Relaxed structures: In0.5Al0.5As/InAs on InP(001)

Each layer is strained to the substrate's lattice, and an alloy is one quasirandom cell.

A superlattice of the two layers (Al12As48In36), relaxed in r2SCAN:
96
Lattice="8.3226 0 0 0 8.3226 0 0 0 36.4862" pbc="T T T"
Al 4.177 4.177 0.631
Al 8.303 4.177 0.635
Al 4.18 8.306 0.647
In 8.3 8.305 0.681
As 2.082 4.163 1.942
As 6.236 4.254 2.024
As 2.199 0.002 2.072
As 6.118 8.231 2.154
Al 6.206 6.203 3.548
In 2.124 2.124 3.586
In 6.204 2.12 3.579
In 2.121 6.202 3.585
As 8.207 6.237 4.965
As 0.001 2.078 5.094
As 4.285 6.124 5.087
As 4.166 2.187 5.216
Al 4.197 4.195 6.608
In 8.282 4.197 6.607
In 4.199 8.281 6.606
In 8.28 8.278 6.605
As 2.187 4.277 8.014
As 6.127 4.164 8.133
As 2.079 8.214 8.132
As 6.239 0 8.25
In 2.119 2.119 9.53
Al 6.207 2.116 9.538
Al 2.116 6.207 9.524
Al 6.209 6.209 9.531
As 0 6.118 10.819
As 8.215 2.196 10.935
As 4.164 6.237 10.945
As 4.276 2.083 11.06
Al 8.288 4.197 12.35
In 8.283 8.283 12.318
Al 4.194 4.194 12.364
Al 4.196 8.287 12.36
As 2.076 4.166 13.643
As 2.17 8.321 13.723
As 6.244 4.283 13.77
As 6.147 8.209 13.851
In 2.098 2.105 15.26
In 6.226 2.104 15.265
In 2.097 6.221 15.27
Al 6.227 6.225 15.299
As 8.229 6.241 16.727
As 0.003 2.082 16.812
As 4.257 6.22 16.764
As 4.159 2.101 16.85
In 4.176 4.185 18.405
In 8.305 4.184 18.355
In 4.178 8.299 18.361
In 8.306 8.3 18.353
As 2.066 4.183 19.936
As 2.078 8.302 19.92
As 6.255 4.166 19.972
As 6.244 8.318 19.956
In 2.077 2.077 21.49
In 6.246 2.076 21.532
In 2.077 6.247 21.533
In 6.247 6.247 21.542
As 0.012 2.079 23.097
As 4.15 2.081 23.09
As 0.003 6.245 23.116
As 4.159 6.243 23.108
In 0.003 0.006 24.684
In 4.159 0.005 24.679
In 0.004 4.157 24.682
In 4.159 4.157 24.679
As 2.081 0.001 26.26
As 6.243 0.002 26.256
As 2.081 4.161 26.264
As 6.242 4.16 26.259
In 2.078 2.078 27.839
In 6.245 2.079 27.838
In 2.078 6.245 27.839
In 6.245 6.245 27.839
As 0.001 2.078 29.422
As 4.161 2.069 29.408
As 0.002 6.245 29.426
As 4.16 6.253 29.413
In 0.005 0.004 31.01
In 4.158 0.003 31.006
In 0.005 4.159 31.001
In 4.157 4.158 30.966
As 6.224 4.158 32.547
As 2.083 0.013 32.599
As 6.241 0.003 32.583
As 2.099 4.148 32.565
In 6.22 2.096 34.143
In 2.104 6.227 34.138
In 6.22 6.227 34.133
In 2.104 2.096 34.186
As 8.302 2.172 35.718
As 8.321 6.149 35.679
As 4.185 2.076 35.799
As 4.164 6.246 35.761
